Relaxed structures from a DFT study of interstitial N in SiC (F-43m)

They can include metastable forms and reference structures, such as a clean host or a free molecule. Learned potentials proposed many of the starting structures, and made any amorphous part.

A periodic cell (C128NSi128, charge +2, net moment 1 μB), relaxed in HSE06:
257
Lattice="-8.6979 8.6979 8.6979 8.6979 -8.6979 8.6979 8.6979 8.6979 -8.6979" pbc="T T T"
Si 8.691 6.538 -6.517
C 5.432 11.961 -5.427
Si 8.704 4.351 -4.351
Si 6.527 6.521 -4.353
Si 13.047 4.345 -4.344
Si 6.521 10.869 -4.347
C 7.617 3.269 -3.266
C 5.441 5.436 -3.267
C 9.79 5.436 -3.265
C 7.616 7.603 -3.265
C 5.444 9.763 -3.27
Si 4.353 2.195 -2.179
Si 8.711 2.19 -2.177
Si 13.045 2.174 -2.173
Si 6.529 4.354 -2.177
Si 10.876 4.351 -2.174
Si 4.35 6.518 -2.176
Si 8.703 6.52 -2.174
Si 6.531 8.679 -2.176
Si 4.358 10.816 -2.184
C 3.261 1.106 -1.087
C 7.628 1.112 -1.083
C 11.959 1.087 -1.087
C 5.439 3.27 -1.088
C 9.792 3.268 -1.086
C 14.126 3.268 -1.088
C 3.261 5.436 -1.087
C 7.615 5.436 -1.087
C 5.439 7.603 -1.087
C 3.261 9.766 -1.087
C 7.628 9.76 -1.092
C 5.48 11.89 -1.1
C 3.261 13.548 -1.087
Si 8.7 0.003 -0.002
Si 13.045 0 -0.001
Si 4.358 0.054 0.01
Si 2.169 2.195 0.005
Si 6.53 2.193 0.002
Si 10.873 2.174 -0.001
Si 4.35 4.354 0.002
Si 8.703 4.352 0
Si 13.042 4.351 0
Si 2.172 6.518 0.002
Si 6.528 6.518 0.002
Si 4.353 8.677 0.005
Si 8.711 8.682 0.003
Si 2.164 10.816 0.01
Si 6.567 10.818 0.013
Si 4.491 12.812 0.144
C 16.308 -1.08 1.085
C 3.27 -1.021 1.13
C 1.079 1.106 1.095
C 5.443 1.109 1.095
C 9.784 1.084 1.086
C 14.133 1.09 1.088
C 3.26 3.27 1.091
C 7.615 3.269 1.09
C 11.959 3.26 1.09
C 1.081 5.436 1.093
C 5.439 5.436 1.091
C 9.789 5.436 1.091
C 3.261 7.603 1.091
C 7.617 7.604 1.091
C 1.078 9.763 1.096
C 5.442 9.767 1.094
C 3.248 11.89 1.132
C -1.079 11.961 1.084
C 1.122 14.144 1.052
Si 4.34 -2.174 2.184
Si 6.521 0.003 2.173
Si 10.869 -0.016 2.161
Si 15.215 0.004 2.178
Si 2.163 0.054 2.218
Si -0.01 2.19 2.184
Si 4.35 2.193 2.182
Si 8.693 2.169 2.168
Si 13.044 2.172 2.172
Si 10.871 4.345 2.17
Si 2.171 4.354 2.18
Si 6.524 4.351 2.176
Si -0.005 6.521 2.179
Si 4.35 6.518 2.18
Si 8.703 6.521 2.176
Si 2.172 8.679 2.183
Si 6.532 8.682 2.184
Si 4.361 10.818 2.219
Si 0.001 10.869 2.173
Si 2.185 13.045 2.185
C 11.963 1.062 3.244
C 1.089 -1.08 3.262
C 5.432 -1.088 3.254
C 9.781 -1.094 3.255
C 14.137 -1.095 3.256
C -1.09 1.09 3.264
C 3.265 1.112 3.28
C 7.608 1.084 3.26
C 1.082 3.269 3.269
C 5.438 3.269 3.267
C 9.785 3.254 3.261
C -1.099 5.435 3.273
C 3.261 5.436 3.267
C 7.615 5.438 3.267
C 1.083 7.603 3.268
C 5.439 7.604 3.269
C -1.086 9.788 3.26
C 3.256 9.76 3.28
C 1.09 11.961 3.253
C 5.435 11.952 3.263
C -1.077 14.133 3.251
Si 8.696 -4.347 4.348
Si 13.049 -4.344 4.343
Si 6.517 -2.177 4.348
Si 10.87 -2.18 4.344
Si 8.688 -0.016 4.34
Si 13.048 -0.019 4.341
Si 10.859 2.12 4.305
Si 6.516 2.169 4.345
Si 8.684 4.337 4.336
Si 13.035 4.347 4.339
Si -2.169 6.538 4.343
Si 0.005 8.702 4.346
Si -2.166 10.888 4.34
Si 2.174 -2.171 4.354
Si -0.004 0.004 4.355
Si 4.346 0.003 4.352
Si 2.171 2.19 4.363
Si -0.003 4.351 4.356
Si 4.348 4.352 4.355
Si 2.174 6.52 4.355
Si 6.524 6.521 4.355
Si 4.351 8.682 4.363
Si 2.176 10.87 4.352
C 7.605 -5.429 5.434
C 11.959 -5.428 5.433
C 5.431 -3.261 5.433
C 9.781 -3.262 5.433
C 3.261 -1.086 5.434
C 7.603 -1.094 5.433
C 11.959 -1.095 5.432
C 1.086 1.09 5.437
C 5.434 1.084 5.436
C 9.778 1.069 5.43
C 11.972 3.192 5.392
C -1.097 3.263 5.44
C 3.262 3.268 5.444
C 7.609 3.254 5.437
C 1.083 5.436 5.442
C 5.439 5.436 5.441
C -1.088 7.618 5.438
C 3.26 7.604 5.444
C 7.618 7.61 5.44
C -3.255 9.804 5.429
C 1.087 9.788 5.436
C 5.436 9.782 5.437
C 3.261 11.958 5.434
C -3.297 5.447 5.471
C 9.801 5.424 5.453
Si 10.729 4.114 6.38
Si -4.22 6.765 6.394
Si 8.69 -6.505 6.522
Si 6.517 -4.346 6.524
Si 10.87 -4.344 6.522
Si 4.344 -2.176 6.524
Si 8.692 -2.18 6.522
Si 2.175 0 6.525
Si 6.509 -0.016 6.521
Si 10.867 -0.021 6.519
Si 8.653 2.12 6.511
Si 0.002 2.172 6.526
Si 4.347 2.174 6.525
Si -2.165 4.347 6.534
Si 6.518 4.345 6.523
Si 2.174 4.351 6.528
Si 0.004 6.527 6.524
Si 4.348 6.521 6.528
Si 8.688 6.524 6.532
Si 2.175 8.698 6.525
Si 6.52 8.701 6.526
Si -2.132 8.752 6.513
C 7.592 -7.586 7.607
C 9.781 -5.428 7.611
C 3.261 -3.262 7.611
C 7.605 -3.262 7.611
C 1.094 -1.094 7.61
C 5.428 -1.094 7.612
C 9.78 -1.095 7.611
C 3.261 1.087 7.611
C 7.592 1.062 7.615
C 9.74 3.192 7.624
C 1.084 3.26 7.611
C 5.438 3.26 7.611
C -1.09 5.436 7.611
C 3.261 5.436 7.611
C 7.612 5.436 7.61
N -5.437 6.107 7.611
C 1.084 7.612 7.611
C 5.438 7.612 7.611
C -3.22 7.677 7.62
Si 8.654 -8.644 8.709
Si 6.509 -6.508 8.7
Si 8.691 -4.344 8.701
Si 2.178 -2.176 8.698
Si 6.517 -2.178 8.698
Si 4.347 0 8.697
Si 8.689 -0.019 8.7
Si 2.175 2.174 8.697
Si 6.52 2.172 8.696
Si 0.004 4.345 8.699
Si 8.687 4.347 8.687
Si 4.348 4.351 8.694
Si -2.166 6.524 8.69
Si 2.174 6.521 8.694
Si 6.518 6.527 8.698
Si -6.654 6.765 8.828
C 7.603 -5.429 9.789
C 5.43 -3.262 9.789
C 3.261 -1.086 9.788
C 7.604 -1.095 9.789
C 1.088 1.084 9.786
C 5.436 1.09 9.785
C -1.087 3.254 9.785
C 3.26 3.268 9.778
C -3.279 5.424 9.768
C 1.083 5.436 9.781
C 5.439 5.436 9.78
C -1.096 7.61 9.782
C 3.262 7.604 9.778
Si 6.516 -4.346 10.875
Si 4.348 -2.171 10.868
Si 2.176 0.003 10.87
Si 6.526 0.004 10.867
Si 0.006 2.169 10.877
Si 4.351 2.19 10.859
Si -2.162 4.337 10.886
Si 2.174 4.352 10.867
Si 6.525 4.351 10.866
Si -0.002 6.521 10.867
Si 4.348 6.52 10.867
C 3.257 1.112 11.942
C 3.261 -3.262 11.962
C 1.09 -1.088 11.968
C 5.433 -1.08 11.96
C -1.086 1.084 11.962
C 1.084 3.269 11.955
C 5.44 3.269 11.952
C -5.436 5.436 11.957
C -1.093 5.438 11.955
C 3.261 5.436 11.954
Si 2.182 -2.174 13.037
Si 0.001 0.003 13.048
Si 4.359 0.054 13.004
Si 2.172 2.193 13.04
Si -2.171 2.169 13.053
C 3.252 -1.021 14.092
C 1.079 1.109 14.127
Si 2.164 0.054 15.212
C 1.044 -1.021 16.3

A periodic cell (C128NSi128, charge +1, net moment 2 μB), relaxed in r2SCAN:
257
Lattice="-8.7133 8.7133 8.7133 8.7133 -8.7133 8.7133 8.7133 8.7133 -8.7133" pbc="T T T"
Si 8.718 6.548 -6.54
Si 6.531 8.717 -6.532
C 5.438 11.983 -5.433
Si 6.542 6.532 -4.365
Si 6.531 10.889 -4.353
C 7.633 3.277 -3.274
C 5.452 5.446 -3.274
C 9.809 5.446 -3.273
C 7.631 7.616 -3.271
C 5.453 9.777 -3.275
Si 4.362 2.197 -2.184
Si 8.728 2.195 -2.181
Si 13.068 2.178 -2.178
Si 6.542 4.362 -2.182
Si 10.896 4.359 -2.18
Si 4.359 6.529 -2.181
Si 8.72 6.531 -2.18
Si 6.543 8.694 -2.18
Si 4.365 10.841 -2.188
C 3.267 1.11 -1.089
C 7.645 1.119 -1.087
C 11.98 1.089 -1.089
C 5.45 3.277 -1.09
C 9.812 3.275 -1.088
C 14.149 3.275 -1.09
C 3.267 5.446 -1.089
C 7.631 5.445 -1.089
C 5.45 7.614 -1.089
C 3.267 9.78 -1.089
C 7.645 9.772 -1.091
C 5.497 11.895 -1.091
C 3.267 13.578 -1.089
Si 8.713 0.004 -0.002
Si 13.069 0 -0.001
Si 4.369 0.055 0.013
Si 2.172 2.197 0.006
Si 6.544 2.198 0.002
Si 10.892 2.178 0
Si 4.358 4.362 0.002
Si 8.72 4.361 0.001
Si 13.064 4.359 0.002
Si 2.175 6.53 0.003
Si 6.541 6.529 0.003
Si 4.361 8.694 0.005
Si 8.728 8.696 0.003
Si 2.168 10.841 0.009
Si 6.574 10.835 0.01
Si 4.455 12.852 0.099
C 1.134 14.178 1.043
C 16.337 -1.08 1.087
C 3.274 -1.007 1.142
C 1.079 1.112 1.099
C 5.455 1.117 1.099
C 9.801 1.086 1.088
C 14.157 1.092 1.091
C 3.266 3.277 1.094
C 7.631 3.276 1.093
C 11.98 3.266 1.093
C 1.082 5.446 1.096
C 5.45 5.445 1.094
C 9.808 5.446 1.094
C 3.267 7.614 1.094
C 7.633 7.614 1.094
C 1.081 9.777 1.097
C 5.455 9.777 1.099
C 3.265 11.895 1.141
C -1.077 11.984 1.082
Si 4.345 -2.175 2.178
Si 6.532 0.004 2.177
Si 10.889 -0.017 2.164
Si 2.17 0.055 2.22
Si -0.01 2.195 2.188
Si 4.358 2.198 2.188
Si 8.71 2.174 2.175
Si 13.066 2.175 2.18
Si 2.174 4.362 2.186
Si 6.54 4.359 2.184
Si 10.891 4.353 2.18
Si -0.009 6.532 2.187
Si 4.359 6.529 2.185
Si 8.721 6.532 2.184
Si -2.176 8.717 2.175
Si 2.176 8.695 2.187
Si 6.544 8.696 2.188
Si 4.366 10.835 2.218
Si 0.003 10.889 2.175
Si 2.197 13.066 2.172
C 11.982 1.058 3.246
C 1.091 -1.08 3.268
C 5.441 -1.089 3.259
C 9.797 -1.099 3.258
C 14.163 -1.098 3.26
C -1.093 1.093 3.27
C 3.269 1.119 3.289
C 7.621 1.086 3.266
C 1.082 3.277 3.278
C 5.449 3.276 3.275
C 9.803 3.257 3.267
C -1.105 5.447 3.283
C 3.266 5.446 3.275
C 7.633 5.445 3.277
C 11.979 5.445 3.274
C 1.084 7.616 3.275
C 5.45 7.614 3.277
C -1.087 9.806 3.265
C 3.265 9.772 3.289
C 7.626 9.799 3.27
C 1.096 11.984 3.255
C 5.444 11.971 3.268
C -1.075 14.16 3.252
Si 8.703 -0.018 4.347
Si 13.071 -0.019 4.348
Si 10.882 2.121 4.317
Si -2.169 10.908 4.347
Si 0.01 13.073 4.349
Si 2.179 -2.175 4.355
Si 6.526 -2.182 4.351
Si 10.888 -2.184 4.35
Si -0.003 0.004 4.36
Si 4.354 0.004 4.357
Si 2.175 2.195 4.372
Si 6.531 2.174 4.354
Si 8.711 4.346 4.355
Si -0.008 4.36 4.367
Si 4.357 4.361 4.365
Si 13.051 4.352 4.363
Si -2.185 6.547 4.363
Si 2.176 6.531 4.365
Si 6.54 6.532 4.365
Si 0.003 8.717 4.354
Si 4.358 8.696 4.372
Si 2.181 10.888 4.355
Si 6.537 10.888 4.361
Si 4.356 13.066 4.356
C 7.616 -5.437 5.443
C 11.981 -5.436 5.441
C 5.439 -3.268 5.441
C 9.797 -3.268 5.441
C 3.266 -1.088 5.442
C 7.614 -1.099 5.441
C 11.98 -1.099 5.441
C 1.087 1.092 5.447
C 5.444 1.086 5.446
C 9.792 1.063 5.436
C 11.982 3.182 5.394
C 7.623 3.257 5.447
C -1.09 7.633 5.448
C -3.259 9.825 5.437
C 1.09 9.806 5.445
C 5.446 9.799 5.447
C 3.267 11.979 5.442
C -1.102 3.27 5.453
C 3.267 3.275 5.456
C 1.083 5.446 5.453
C 5.45 5.446 5.453
C 9.826 5.43 5.471
C -3.314 5.465 5.492
C 3.266 7.616 5.456
C 7.633 7.624 5.451
Si 10.792 4.139 6.436
Si -4.269 6.77 6.447
Si 8.703 -6.515 6.534
Si 6.527 -4.353 6.534
Si 10.889 -4.352 6.533
Si 4.351 -2.181 6.534
Si 8.706 -2.184 6.533
Si 2.179 0 6.535
Si 6.52 -0.017 6.533
Si 10.886 -0.02 6.53
Si 8.673 2.121 6.526
Si -0.002 2.175 6.538
Si 4.356 2.178 6.536
Si 2.176 4.359 6.541
Si 6.536 4.353 6.535
Si -0.002 6.538 6.537
Si 4.357 6.532 6.541
Si 8.714 6.538 6.546
Si 2.177 8.713 6.536
Si 6.534 8.717 6.538
Si -2.138 8.768 6.528
Si -2.186 4.352 6.554
C 7.602 -7.594 7.622
C 9.797 -5.436 7.625
C 3.267 -3.268 7.624
C 7.616 -3.268 7.625
C 1.098 -1.097 7.624
C 5.435 -1.097 7.625
C 9.797 -1.099 7.624
C 3.267 1.089 7.624
C 7.602 1.058 7.626
C 9.75 3.182 7.626
C 1.085 3.266 7.625
C 5.449 3.266 7.624
C -1.096 5.446 7.625
C 3.267 5.446 7.624
C 7.63 5.446 7.623
N -5.447 6.192 7.625
C 1.085 7.625 7.624
C 5.449 7.626 7.625
C -3.216 7.707 7.632
Si 8.672 -8.658 8.721
Si 6.519 -6.518 8.717
Si 8.705 -4.351 8.717
Si 2.183 -2.181 8.715
Si 6.527 -2.182 8.715
Si 4.355 0 8.714
Si 8.704 -0.019 8.715
Si 2.178 2.178 8.712
Si 6.536 2.175 8.71
Si -0.002 4.353 8.713
Si 4.358 4.359 8.708
Si 8.719 4.352 8.695
Si -2.18 6.538 8.703
Si 2.176 6.532 8.708
Si 6.536 6.538 8.712
Si -6.624 6.771 8.802
C 7.614 -5.436 9.809
C 5.438 -3.268 9.808
C 3.268 -1.088 9.807
C 7.616 -1.098 9.807
C 1.09 1.086 9.803
C 5.447 1.092 9.801
C -1.089 3.257 9.802
C 3.266 3.275 9.793
C -3.293 5.431 9.778
C 1.084 5.446 9.796
C 5.45 5.446 9.796
C -1.099 7.624 9.798
C 3.268 7.616 9.793
Si 6.524 -4.354 10.9
Si 4.355 -2.176 10.894
Si 2.18 0.004 10.892
Si 0.003 2.174 10.894
Si 4.359 2.195 10.877
Si -2.177 4.346 10.893
Si 2.176 4.361 10.884
Si 6.542 4.36 10.881
Si -0.006 6.532 10.884
Si 4.358 6.531 10.884
C 1.093 -1.09 11.99
C 5.443 -1.08 11.981
C 3.264 1.119 11.96
C 1.085 3.276 11.974
C 5.452 3.277 11.971
C -5.446 5.446 11.975
C -1.099 5.445 11.972
C 3.267 5.445 11.974
Si 4.363 0.055 13.029
Si 2.189 -2.175 13.071
Si 0.001 0.004 13.072
Si 2.176 2.198 13.061
Si -0.006 4.359 13.065
Si 4.36 4.362 13.063
C 3.259 -1.007 14.107
C 1.079 1.117 14.15
Si 2.165 0.055 15.235
C 1.036 -1.007 16.33

A periodic cell (C128NSi128, charge +1, net moment 2 μB), relaxed in HSE06:
257
Lattice="-8.6979 8.6979 8.6979 8.6979 -8.6979 8.6979 8.6979 8.6979 -8.6979" pbc="T T T"
Si 8.703 6.535 -6.529
Si 6.52 8.701 -6.521
C 5.429 11.962 -5.423
Si 6.531 6.52 -4.357
Si 6.519 10.869 -4.345
C 7.62 3.271 -3.268
C 5.442 5.436 -3.268
C 9.791 5.436 -3.267
C 7.617 7.602 -3.266
C 5.444 9.759 -3.27
Si 4.354 2.194 -2.179
Si 8.713 2.192 -2.177
Si 13.045 2.174 -2.174
Si 6.53 4.354 -2.178
Si 10.877 4.351 -2.176
Si 4.351 6.518 -2.177
Si 8.705 6.519 -2.176
Si 6.532 8.679 -2.176
Si 4.357 10.822 -2.183
C 3.261 1.109 -1.087
C 7.632 1.118 -1.084
C 11.959 1.087 -1.087
C 5.44 3.271 -1.088
C 9.794 3.27 -1.086
C 14.123 3.27 -1.088
C 3.261 5.436 -1.087
C 7.617 5.436 -1.087
C 5.44 7.601 -1.087
C 3.261 9.762 -1.087
C 7.632 9.754 -1.089
C 5.487 11.874 -1.089
C 3.261 13.559 -1.087
Si 8.697 0.004 -0.002
Si 13.046 0 -0.001
Si 4.361 0.055 0.013
Si 2.168 2.194 0.006
Si 6.533 2.194 0.002
Si 10.873 2.174 0.001
Si 4.35 4.354 0.002
Si 8.705 4.353 0.002
Si 13.041 4.351 0.002
Si 2.171 6.518 0.003
Si 6.53 6.518 0.003
Si 4.353 8.678 0.005
Si 8.712 8.68 0.003
Si 2.165 10.822 0.009
Si 6.563 10.815 0.009
Si 4.449 12.829 0.101
C 1.132 14.152 1.042
C 16.309 -1.078 1.085
C 3.269 -1.005 1.14
C 1.078 1.11 1.096
C 5.445 1.115 1.097
C 9.784 1.084 1.086
C 14.132 1.09 1.089
C 3.26 3.271 1.092
C 7.617 3.271 1.091
C 11.958 3.26 1.092
C 1.08 5.436 1.094
C 5.44 5.436 1.092
C 9.791 5.436 1.093
C 3.261 7.601 1.092
C 7.619 7.601 1.092
C 1.078 9.759 1.096
C 5.445 9.759 1.097
C 3.259 11.874 1.139
C -1.075 11.962 1.081
Si 4.338 -2.171 2.174
Si 6.521 0.004 2.173
Si 10.869 -0.018 2.16
Si 2.167 0.056 2.216
Si -0.01 2.191 2.184
Si 4.35 2.195 2.185
Si 8.695 2.171 2.171
Si 13.043 2.171 2.176
Si 10.872 4.345 2.176
Si 2.17 4.354 2.182
Si 6.528 4.352 2.18
Si -0.009 6.521 2.183
Si 4.351 6.518 2.182
Si 8.705 6.52 2.18
Si -2.173 8.701 2.172
Si 2.172 8.679 2.184
Si 6.532 8.68 2.184
Si 4.357 10.815 2.215
Si 0.003 10.869 2.171
Si 2.192 13.042 2.168
C 11.961 1.056 3.24
C 1.093 11.962 3.249
C -1.073 14.135 3.247
C 1.089 -1.078 3.261
C 5.431 -1.087 3.253
C 9.78 -1.097 3.253
C 14.138 -1.096 3.255
C -1.09 1.09 3.265
C 3.264 1.118 3.284
C 7.608 1.084 3.26
C 1.08 3.271 3.272
C 5.439 3.271 3.269
C 9.786 3.252 3.262
C -1.103 5.437 3.277
C 3.261 5.436 3.269
C 7.619 5.436 3.271
C 11.958 5.436 3.268
C 1.082 7.602 3.269
C 5.44 7.601 3.271
C -1.085 9.788 3.26
C 3.259 9.754 3.284
C 7.612 9.782 3.264
C 5.434 11.95 3.262
Si 13.05 -4.343 4.342
Si 2.175 -2.172 4.348
Si 6.515 -2.178 4.344
Si 10.869 -2.18 4.343
Si 4.346 0.004 4.349
Si 8.688 -0.018 4.34
Si 13.048 -0.019 4.34
Si 10.863 2.117 4.309
Si 6.519 2.171 4.347
Si 8.696 4.339 4.348
Si 0.003 8.701 4.347
Si -2.165 10.889 4.34
Si 2.177 10.869 4.348
Si 0.01 13.05 4.342
Si 4.348 13.043 4.348
Si -0.003 0.003 4.353
Si 2.171 2.192 4.365
Si 13.028 4.344 4.356
Si -0.008 4.352 4.36
Si 4.35 4.353 4.357
Si -2.181 6.535 4.355
Si 2.172 6.519 4.357
Si 6.528 6.52 4.357
Si 4.351 8.68 4.364
Si 6.525 10.869 4.353
C 7.603 -5.427 5.433
C 11.96 -5.427 5.432
C 5.429 -3.262 5.431
C 9.78 -3.262 5.432
C 3.26 -1.086 5.433
C 7.601 -1.097 5.432
C 11.959 -1.097 5.432
C 1.085 1.09 5.438
C 5.434 1.084 5.436
C 9.775 1.062 5.427
C 11.961 3.176 5.385
C -1.1 3.264 5.443
C 3.262 3.27 5.446
C 7.61 3.252 5.438
C 1.081 5.436 5.443
C 5.441 5.436 5.443
C -1.089 7.62 5.439
C 3.26 7.602 5.447
C 7.619 7.611 5.441
C -3.254 9.808 5.428
C 1.088 9.788 5.435
C 5.436 9.782 5.438
C 3.262 11.958 5.432
C 9.809 5.422 5.461
C -3.308 5.454 5.482
Si 10.771 4.131 6.423
Si -4.258 6.76 6.432
Si 8.688 -6.503 6.522
Si 6.515 -4.345 6.522
Si 10.87 -4.344 6.522
Si 4.343 -2.177 6.522
Si 8.691 -2.18 6.521
Si 2.175 0 6.524
Si 6.508 -0.018 6.522
Si 10.867 -0.019 6.519
Si 8.657 2.117 6.515
Si -0.002 2.171 6.527
Si 4.349 2.174 6.525
Si -2.182 4.344 6.542
Si 6.524 4.345 6.524
Si 2.172 4.351 6.529
Si -0.002 6.526 6.525
Si 4.35 6.521 6.529
Si 8.698 6.527 6.534
Si 2.174 8.698 6.525
Si 6.523 8.702 6.526
Si -2.134 8.753 6.517
C 7.588 -7.58 7.608
C 9.78 -5.427 7.612
C 3.261 -3.262 7.611
C 7.603 -3.262 7.611
C 1.097 -1.096 7.61
C 5.425 -1.096 7.612
C 9.78 -1.097 7.611
C 3.261 1.087 7.611
C 7.588 1.056 7.613
C 9.733 3.176 7.613
C 1.083 3.26 7.611
C 5.44 3.26 7.61
C -1.094 5.436 7.612
C 3.261 5.436 7.611
C 7.616 5.436 7.61
N -5.437 6.179 7.611
C 1.083 7.612 7.61
C 5.44 7.612 7.612
C -3.21 7.693 7.619
Si 8.656 -8.642 8.705
Si 6.507 -6.506 8.701
Si 8.69 -4.343 8.702
Si 2.179 -2.177 8.7
Si 6.515 -2.179 8.7
Si 4.347 0 8.698
Si 8.688 -0.019 8.7
Si 2.174 2.174 8.697
Si 6.524 2.171 8.695
Si -0.002 4.345 8.698
Si 8.704 4.344 8.68
Si 4.35 4.351 8.693
Si -2.176 6.527 8.688
Si 2.172 6.521 8.693
Si 6.524 6.526 8.697
Si -6.616 6.76 8.79
C 7.6 -5.427 9.792
C 5.429 -3.262 9.791
C 3.262 -1.086 9.789
C 7.603 -1.096 9.79
C 1.088 1.084 9.786
C 5.437 1.09 9.784
C -1.088 3.252 9.784
C 3.26 3.27 9.776
C -3.287 5.422 9.761
C 1.082 5.436 9.779
C 5.441 5.436 9.779
C -1.097 7.611 9.781
C 3.262 7.602 9.775
Si 6.512 -4.346 10.88
Si 4.347 -2.172 10.874
Si 2.176 0.004 10.873
Si 0.003 2.171 10.875
Si 4.351 2.192 10.857
Si -2.174 4.339 10.874
Si 2.172 4.353 10.865
Si 6.53 4.352 10.862
Si -0.006 6.52 10.865
Si 4.35 6.519 10.865
C 3.258 1.118 11.938
C 1.091 -1.087 11.969
C 5.433 -1.078 11.961
C 1.083 3.271 11.953
C 5.442 3.271 11.95
C -5.436 5.436 11.954
C -1.097 5.436 11.951
C 3.261 5.436 11.953
Si 2.184 -2.171 13.048
Si 0.001 0.004 13.049
Si 4.355 0.056 13.006
Si 2.172 2.194 13.037
Si -0.006 4.352 13.042
C 3.253 -1.005 14.082
C 1.077 1.115 14.124
Si 2.161 0.055 15.209
C 1.034 -1.005 16.301
